Relaxed structures: amorphous Hf35Lu29Al20Si16 oxide

A learned potential made each cell by melting and quenching, and DFT then relaxed it at 0 K.

A cell of the glass, with its volume free (Al7Hf13Lu11O65Si6), relaxed in r2SCAN+rVV10:
102
Lattice="10.9357 0 0 0 10.9357 0 0 0 10.9357" pbc="T T T"
O 5.399 7.803 0.049
Al 6.969 3.427 0.27
O 6.706 10.385 0.322
Si 10.001 0.241 0.395
O 6.611 5.107 0.397
O 10.507 6.486 0.408
Lu 4.564 9.901 0.734
O 0.793 3.97 0.774
Lu 1.623 7.791 0.812
Hf 4.271 2.229 0.913
Hf 4.906 5.919 1.003
Lu 7.22 8.236 1.076
O 10.249 1.639 1.2
O 9.215 10.11 1.324
O 2.865 6.195 1.352
O 7.409 2.298 1.6
O 9.225 4.551 1.697
O 4.436 4.006 1.808
O 2.364 2.037 2.094
Hf 7.145 0.34 2.219
O 4.978 0.812 2.269
Lu 2.292 4.393 2.3
Hf 10.06 6.258 2.437
O 3.542 8.903 2.4
O 5.705 6.984 2.455
O 0.369 8.269 2.55
O 8.603 7.81 2.698
O 6.331 9.474 2.695
Lu 9.18 2.646 2.809
O 0.862 10.895 2.79
Si 1.554 1.329 3.32
O 0.676 5.493 3.287
Hf 10.049 9.788 3.302
O 8.914 0.475 3.378
Al 5.02 8.408 3.407
O 0.527 2.579 3.822
Lu 2.087 9.187 3.919
O 6.81 1.264 4.17
O 9.042 5.931 4.236
Si 8.298 7.334 4.276
O 2.531 0.824 4.54
Hf 4.918 0.961 4.451
O 2.697 4.599 4.485
O 4.309 7.351 4.715
O 4.759 9.852 4.706
Al 1.425 5.738 4.907
O 9.198 8.573 4.864
O 9.265 2.832 5.04
O 6.87 7.43 4.968
O 1.354 7.48 5.01
O 4.53 2.76 5.091
O 0.164 10.27 5.137
Si 10.82 3.128 5.304
Si 5.501 6.922 5.709
O 0.203 4.657 5.865
O 2.564 9.447 5.967
Hf 3.892 4.256 6.078
O 5.501 5.371 6.103
Lu 7.807 1.425 6.232
O 0.727 2.204 6.352
Hf 1.592 0.296 6.535
O 5.539 0.631 6.494
Hf 9.95 9.184 6.646
O 2.306 5.911 6.749
Al 1.927 7.775 6.713
Hf 4.517 9.724 6.772
O 8.601 10.584 6.925
O 5.377 7.819 7.07
O 0.259 7.296 7.399
Al 0.621 5.474 7.562
O 3.266 0.125 7.725
O 9.487 2.316 7.684
O 0.568 9.955 7.7
O 4.015 3.296 7.891
O 8.792 8.27 7.956
Al 0.36 2.554 8.144
O 2.861 8.459 8.079
O 1.425 4.058 8.368
O 7.286 1.476 8.485
O 1.343 1.185 8.632
Lu 4.985 1.351 8.65
O 5.481 9.914 8.677
O 10.248 5.444 8.903
Si 8.766 2.044 9.147
Al 3.101 4.181 9.149
Lu 4.464 7.594 9.12
Lu 7.625 9.945 9.057
Hf 1.909 10.052 9.339
Hf 10.001 7.431 9.378
O 3.887 5.66 9.686
O 10.537 2.68 9.755
O 0.67 8.429 9.874
O 9.08 0.567 9.968
O 8.313 3.337 10.085
O 8.465 8.276 10.343
O 5.671 2.458 10.486
O 3.478 0.599 10.626
O 3.005 3.171 10.551
O 3.064 8.882 10.554
Hf 10.11 4.439 10.759
O 0.571 10.769 10.845
Lu 1.299 1.951 10.919

A cell of the glass, with its volume free (Al8Hf13Lu10O65Si6), relaxed in r2SCAN+rVV10:
102
Lattice="10.793 0 0 0 10.793 0 0 0 10.793" pbc="T T T"
O 4.758 5.733 0.059
Hf 1.23 7.011 0.11
O 8.047 3.257 0.209
O 0.62 1.026 0.351
Al 6.222 6.975 0.401
O 1.187 4.917 0.609
Al 7.569 1.549 0.923
Hf 8.865 9.744 0.928
O 4.063 3.201 1.034
O 10.488 8.112 1.04
Lu 10.297 2.855 1.081
O 7.646 8.132 1.122
Hf 3.798 9.288 1.207
O 3.357 0.713 1.279
Lu 9.029 6.433 1.408
O 5.112 7.77 1.587
Al 1.657 0.663 1.745
Lu 3.096 5.249 1.755
O 1.85 9.733 1.923
O 7.265 10.76 1.884
O 2.042 7.135 2.009
O 9.655 4.537 2.237
O 8.821 1.987 2.294
O 6.232 2.524 2.325
Si 4.676 3.025 2.555
O 9.976 10.028 2.635
O 7.273 6.061 2.672
O 0.888 1.894 2.752
Hf 0.625 8.486 2.981
O 4.711 4.573 3.098
Lu 7.687 4.012 3.205
Lu 6.596 8.049 3.202
O 4.687 9.779 3.153
O 1.839 4.275 3.264
O 10.298 6.81 3.29
O 4.034 1.991 3.624
Lu 6.233 0.74 3.792
Lu 9.835 0.965 3.944
Hf 0.035 4.934 3.873
O 2.448 8.949 4.465
Si 4.057 9.104 4.516
Hf 2.122 2.508 4.559
O 4.829 7.663 4.646
O 7.119 9.789 4.569
O 7.941 1.862 4.771
O 9.09 4.264 4.775
O 1.039 0.633 4.874
O 0.026 8.79 4.97
O 8.271 7.699 5.203
O 6.513 4.326 5.262
Lu 4.766 5.466 5.266
O 0.49 3.349 5.378
O 3.234 4.057 5.468
Al 1.308 9.854 5.59
O 4.405 10.302 5.613
O 0.199 5.973 5.677
Al 9.957 7.424 5.712
Si 7.708 9.072 5.922
Hf 7.949 3.357 6.186
O 2.988 1.698 6.412
O 5.676 1.706 6.385
Si 4.306 0.809 6.578
O 8.838 10.026 6.623
Al 0.069 4.511 6.678
O 6.515 8.743 6.954
O 1.653 9.728 7.204
O 9.268 4.447 7.417
O 9.69 7.482 7.448
Lu 3.237 3.662 7.528
O 4.417 5.532 7.486
O 8.268 1.835 7.629
O 1.243 4.236 7.882
O 3.775 8.432 8.143
O 4.554 0.407 8.165
Hf 9.033 0.121 8.434
Hf 6.364 1.79 8.378
O 0.051 0.961 8.526
O 6.97 3.805 8.527
Hf 5.589 9.327 8.603
Al 2.232 9.191 8.706
O 7.03 10.714 8.774
Si 10.013 7.797 8.947
O 4.621 2.889 9.023
Hf 4.059 6.645 9.085
O 0.793 8.2 9.214
Hf 8.69 4.535 9.406
O 2.318 5.756 9.489
Si 1.178 1.141 9.613
O 5.87 7.643 9.589
O 9.173 9.064 9.567
O 2.353 10.791 9.57
O 2.113 2.522 9.66
Al 1.25 4.244 9.674
O 10.381 3.618 9.86
O 9.934 6.396 9.876
Hf 4.035 1.264 10.301
O 6.09 1.668 10.54
O 2.901 8.145 10.488
O 4.804 10.107 10.487
O 8.771 0.637 10.612
Lu 5.914 3.938 10.553
O 7.44 5.707 10.659

A cell of the glass, with its volume free (Al7Hf13Lu11O65Si6), relaxed in r2SCAN+rVV10:
102
Lattice="10.8646 0 0 0 10.8646 0 0 0 10.8646" pbc="T T T"
O 4.627 3.355 0.132
Lu 3.074 10.187 0.091
O 10.176 3.804 0.371
Lu 7.787 8.438 0.4
O 0.865 6.944 0.504
Lu 4.783 5.952 0.596
Lu 6.676 3.278 0.977
Hf 2.767 3.183 1.091
O 3.113 1.22 1.166
O 2.886 5.231 1.275
O 1.137 10.02 1.303
Lu 10.193 5.591 1.481
O 9.193 9.763 1.516
O 8.2 1.954 1.669
O 8.588 6.875 1.828
O 6.111 7.773 1.804
Al 2.029 6.696 1.892
O 4.292 9.894 1.9
O 5.719 1.654 2.148
Lu 10.202 2.368 2.065
O 3.673 7.321 2.331
O 6.071 4.954 2.425
O 1.321 3.114 2.526
Si 4.781 8.488 2.468
Al 7.199 1.462 2.995
O 9.389 4.206 2.963
Al 1.121 9.776 3.022
Lu 4.05 0.845 3.117
O 0.999 5.747 3.118
O 3.804 3.279 3.171
Hf 7.277 6.592 3.247
O 1.35 8.051 3.154
Al 8.952 9.696 3.275
O 7.646 10.83 3.686
O 2.071 0.173 3.79
O 7.934 8.4 4.009
O 5.15 8.807 4.033
O 10.525 10.138 3.96
O 6.989 2.839 4.12
Hf 2.155 4.132 4.119
O 9.897 1.878 4.177
Hf 5.402 4.165 4.291
Si 1.24 7.074 4.522
O 5.564 6.234 4.644
Hf 8.827 3.518 4.774
O 7.875 5.419 4.839
O 2.545 6.098 4.884
Hf 0.666 0.927 5.087
O 5.165 0.319 5.235
Hf 6.694 9.827 5.22
O 1.231 2.846 5.334
O 10.702 6.711 5.251
O 3.725 3.977 5.494
Lu 4.01 7.659 5.491
O 1.834 8.299 5.6
O 10.091 4.378 6.223
O 6.007 4.204 6.318
O 8.399 10.278 6.314
O 8.231 2.32 6.462
Hf 6.765 6.139 6.488
O 6.513 8.234 6.488
O 2.052 0.161 6.576
Si 10.139 6.006 6.602
O 10.654 1.345 6.857
O 8.719 6.77 6.907
Al 8.994 0.885 7.098
Al 0.397 3.179 7.123
O 4.67 6.378 7.083
Lu 4.168 0.421 7.215
O 3.82 9.082 7.379
Hf 1.602 9.246 7.428
Hf 3.756 4.438 7.509
O 1.94 3.914 7.583
O 10.608 8.616 7.662
O 6.313 0.488 7.844
Lu 6.823 2.983 7.803
O 0.129 5.987 7.946
Lu 8.457 8.738 7.862
O 4.612 2.713 8.152
O 7.446 4.993 8.255
O 2.085 7.551 8.631
O 10.374 3.093 8.665
O 8.667 0.434 8.817
Hf 4.034 7.49 8.785
Si 7.076 0.418 9.291
O 7.148 7.38 9.293
O 3.985 0.511 9.445
O 4.124 5.558 9.352
Hf 0.156 7.282 9.437
O 1.249 9.866 9.54
Si 7.769 5.877 9.596
Al 4.689 2.049 9.819
O 6.567 1.912 9.91
O 9.553 8.736 9.937
Si 0.078 2.89 10.125
O 9.312 6.131 10.074
O 6.848 10.05 10.247
O 1.672 3.091 10.315
O 4.203 8.099 10.618
O 10.616 1.403 10.832
O 6.893 5.202 10.78
Hf 10.578 10.287 10.812

A cell of the glass, with its volume free (Al7Hf13Lu11O65Si6), relaxed in r2SCAN+rVV10:
102
Lattice="10.9205 0 0 0 10.9205 0 0 0 10.9205" pbc="T T T"
O 5.273 7.512 0.68
O 10.278 8.718 0.715
Lu 1.13 1.294 0.803
Lu 3.263 6.748 0.945
O 8.184 10.582 0.853
Hf 7.737 1.921 0.986
Si 0.28 7.474 1.104
O 9.84 1.824 1.21
O 1.448 3.701 1.245
Al 10.884 4.604 1.234
O 3.189 1.846 1.261
O 5.153 10.052 1.324
O 7.488 3.811 1.594
O 3.973 4.497 1.669
O 10.253 6.245 1.73
Al 9.04 9.285 1.815
Hf 8.136 5.872 1.913
O 1.512 7.759 2.104
O 8.007 7.914 2.178
Hf 4.13 0.466 2.348
O 6.051 1.587 2.338
O 9.885 3.994 2.632
O 2.037 10.781 2.572
Lu 5.925 8.435 2.727
Si 9.905 2.373 2.787
Lu 5.782 3.94 2.921
O 6.413 5.937 2.917
O 3.943 7.307 2.996
O 0.514 1.927 3.214
Lu 2.466 3.559 3.174
O 9.899 9.87 3.183
O 8.51 1.773 3.394
Lu 2.417 8.793 3.685
Al 6.934 1.009 3.871
O 4.369 10.004 3.852
O 7.026 10.219 4.027
O 3.227 1.632 4.053
Al 1.583 0.802 4.225
O 1.285 4.871 4.228
O 4.107 4.385 4.395
Si 10.202 9.659 4.726
Hf 4.564 6.449 4.757
O 6.008 7.736 4.823
O 5.663 1.587 5.006
O 6.593 3.931 4.971
O 0.508 8.61 4.976
O 10.697 0.283 5.17
O 2.269 10.444 5.362
O 3.164 7.658 5.493
Hf 4.187 0.22 5.574
O 9.033 9.208 5.725
O 1.257 2.205 5.788
Hf 0.245 4.754 5.827
O 9.326 5.5 5.765
Lu 6.912 9.152 5.988
O 9.638 2.65 6.058
Hf 4.89 3.437 6.087
Si 10.754 1.516 6.255
Lu 8.018 3.976 6.467
O 5.118 5.556 6.569
O 0.706 6.482 6.692
Hf 1.782 8.4 6.793
Lu 9.631 7.414 6.912
O 5.474 10.444 6.925
O 3.774 1.694 6.991
O 7.565 7.575 7.415
O 3.338 4.104 7.504
O 6.245 2.94 7.578
O 0.652 3.996 7.704
O 0.178 0.999 7.76
Hf 2.047 2.579 7.823
O 0.056 8.962 7.785
O 2.558 9.822 7.99
O 2.545 7.128 8.187
Hf 4.146 5.961 8.325
Lu 5.323 1.066 8.569
O 7.938 4.652 8.564
Al 10.818 10.419 8.727
O 5.235 7.719 8.829
O 9.794 6.477 8.857
Lu 0.973 5.813 8.96
Hf 7.063 6.854 9.177
Al 6.483 3.671 9.25
O 9.186 10.504 9.286
O 5.72 5.278 9.421
Si 2.613 9.955 9.593
Al 9.145 5.118 9.743
O 2.004 2.359 9.795
O 6.531 10.712 9.751
O 3.928 10.892 9.832
O 4.953 2.812 9.904
O 3.046 5.263 9.992
O 7.49 2.444 10.095
O 1.149 10.596 10.057
Si 7.961 10.086 10.195
O 7.446 8.542 10.253
Hf 5.168 9.101 10.426
O 10.439 4.337 10.494
O 3.091 8.683 10.507
Hf 3.381 3.484 10.894
O 8.018 5.923 10.866
O 1.099 6.674 10.895

A cell of the glass, with its volume free (Al8Hf12Lu10O63Si6), relaxed in r2SCAN+rVV10:
99
Lattice="10.9597 0 0 0 10.9597 0 0 0 10.9597" pbc="T T T"
Al 8.347 2.165 0.027
Al 5.779 8.316 0.003
O 5.037 9.932 0.081
O 8.029 0.504 0.544
Al 5.86 2.818 0.607
Hf 8.982 7.123 0.552
O 7.411 8.697 0.578
Lu 3.139 3.641 1.099
O 10.31 5.702 1.142
O 5.211 4.378 1.166
O 5.096 7.252 1.205
O 7.568 3.082 1.305
O 2.163 5.57 1.449
Hf 9.462 10.295 1.422
Hf 6.417 10.632 1.537
O 5.385 1.364 1.571
O 1.873 9.318 1.719
O 7.628 6.152 1.915
Lu 3.07 7.495 1.939
Lu 3.28 0.217 2.03
Al 5.831 5.828 1.97
O 9.689 8.354 1.961
O 2.444 2.147 2.323
Lu 8.684 4.183 2.717
O 10.6 0.021 2.845
O 10.817 3.575 2.825
Hf 0.599 5.426 2.782
O 7.831 10.103 2.827
O 4.983 10.017 2.947
O 1.262 7.382 3.429
Lu 0.773 1.722 3.518
O 5.156 5.876 3.56
Lu 8.188 8.07 3.6
O 2.146 10.879 3.797
Hf 0.787 9.461 3.877
O 10.011 5.924 4.018
O 2.217 5.022 4.109
O 3.617 8.167 4.065
Si 4.889 9.157 4.334
O 8.166 3.158 4.379
O 6.213 8.238 4.547
O 9.714 9.143 4.662
O 7.795 6.167 4.888
Hf 2.336 6.885 5.22
O 1.088 2.587 5.403
Hf 5.783 6.26 5.414
Al 2.058 4 5.525
Si 9.277 5.871 5.468
O 5.856 4.296 5.73
O 1.499 8.627 5.709
O 4.736 10.088 5.661
O 0.4 10.927 5.701
O 5.453 1.626 5.963
Al 8.563 2.996 6.02
Hf 9.268 10.501 6.058
O 7.294 10.669 6.248
O 9.57 1.581 6.295
O 9.647 4.456 6.258
Si 5.043 3.12 6.394
O 3.46 3.468 6.376
O 1.337 5.382 6.422
O 3.964 6.831 6.409
Si 5.74 0.104 6.535
O 9.76 6.942 6.542
Al 0.359 1.689 6.769
O 6.733 6.731 7.212
Al 0.057 4.665 7.444
Hf 1.157 9.804 7.367
O 7.755 3.137 7.548
O 9.995 9.429 7.57
O 0.679 3.103 7.907
O 5.363 0.018 8.102
O 0.46 0.541 8.142
O 5.239 3.26 8.052
O 1.12 7.98 8.302
O 2.823 1.466 8.411
Hf 10.083 7.548 8.419
Lu 3.426 7.507 8.588
Lu 3.089 3.533 8.718
Si 6.738 3.5 8.686
O 10.622 5.617 8.819
Si 6.827 6.573 8.771
O 2.747 9.741 8.842
O 2.795 5.61 9.006
O 6.736 5.019 9.276
O 5.585 7.458 9.433
Hf 3.997 0.473 9.522
O 8.243 7.108 9.451
Lu 0.715 1.692 9.939
O 6.887 2.517 9.976
Lu 1.15 5.812 10.413
O 10.634 7.848 10.448
O 4.294 2.466 10.481
O 1.733 3.607 10.472
O 9.916 2.505 10.56
O 2.549 7.662 10.712
Hf 1.461 9.388 10.679
O 2.421 0.279 10.929
O 10.774 10.561 10.877

A cell of the glass, with its volume free (Al7Hf13Lu11O63Si5), relaxed in r2SCAN+rVV10:
99
Lattice="10.8137 0 0 0 10.8137 0 0 0 10.8137" pbc="T T T"
O 7.371 0.227 0.041
O 1.095 0.861 0.112
O 0.512 8.745 0.149
Lu 4.994 3.336 0.218
Hf 5.003 0.177 0.292
O 5.777 5.516 0.269
O 8.076 8.642 0.291
O 3.479 1.817 0.398
O 3.773 7.428 0.388
Lu 6.079 7.592 0.924
O 3.504 4.769 1.222
Lu 9.864 7.58 1.153
O 5.749 1.774 1.539
Lu 2.198 8.592 1.489
Al 0.405 0.819 1.728
O 8.074 6.244 1.694
O 9.666 0.09 1.758
O 5.759 9.764 1.779
Hf 7.928 10.223 1.877
O 0.286 2.475 2.104
O 1.477 10.486 2.598
O 0.603 7.086 2.651
Si 3.293 4.628 2.824
O 8.692 8.571 3.023
Al 5.092 1.856 3.141
O 5.959 7.662 3.073
O 1.733 4.609 3.269
O 3.454 8.78 3.267
O 4.032 3.25 3.387
Al 5.173 9.351 3.418
O 4.36 0.337 3.605
Al 0.763 3.128 3.563
Hf 7.543 6.536 3.628
O 7.171 0.145 3.66
O 6.597 4.894 3.844
O 3.997 5.658 3.861
Hf 2.552 10.592 4.276
O 6.188 2.412 4.411
Hf 0.333 6.076 4.375
O 1.345 1.708 4.493
O 10.682 4.04 4.737
Al 8.958 8.786 4.756
Si 7.15 1.182 4.919
O 9.13 5.884 4.887
Lu 3.709 7.417 5.066
Hf 5.292 4.286 5.162
O 10.456 8.016 5.192
O 5.193 9.009 5.183
O 8.589 1.794 5.362
O 7.543 7.842 5.415
O 2.25 9.045 5.492
O 8.514 10.09 5.812
O 1.708 6.429 5.903
Si 1.647 2.013 6.101
Lu 9.017 3.8 6.056
O 6.249 0.633 6.171
O 2.769 0.807 6.164
O 2.335 3.418 6.38
O 4.549 5.765 6.446
O 7.08 4.859 6.485
Hf 6.551 9.458 6.61
Hf 0.923 8.294 6.776
O 0.227 1.967 6.944
O 5.095 3.25 7.004
Hf 9.38 0.576 7.115
Lu 8.347 6.726 7.139
O 0.008 9.98 7.315
Lu 4.454 1.166 7.534
Lu 2.755 5.034 7.6
O 8.624 2.471 7.836
O 4.837 9.733 7.752
O 10.317 7.215 7.974
O 10.184 4.659 8.064
O 7.421 8.383 8.117
Hf 5.811 4.916 8.194
O 7.7 10.792 8.298
O 2.162 8.633 8.354
O 2.597 0.95 8.834
O 7.457 5.876 8.857
O 4.546 6.666 8.879
Si 10.77 5.978 8.96
O 9.988 0.814 9.139
Hf 10.427 2.79 9.074
O 1.544 5.941 9.077
Hf 3.983 8.581 9.205
O 4.007 4.356 9.354
Lu 0.915 10.145 9.397
O 5.485 1.329 9.491
Hf 7.597 1.741 9.491
O 6.624 3.544 9.593
Al 7.429 9.481 9.595
O 1.47 3.13 9.711
O 5.739 9.196 10.122
Si 2.232 1.773 10.191
O 9.002 3.018 10.445
O 9.962 6.011 10.375
Al 4.018 5.819 10.518
Lu 8.006 4.979 10.679
O 3.294 9.889 10.734
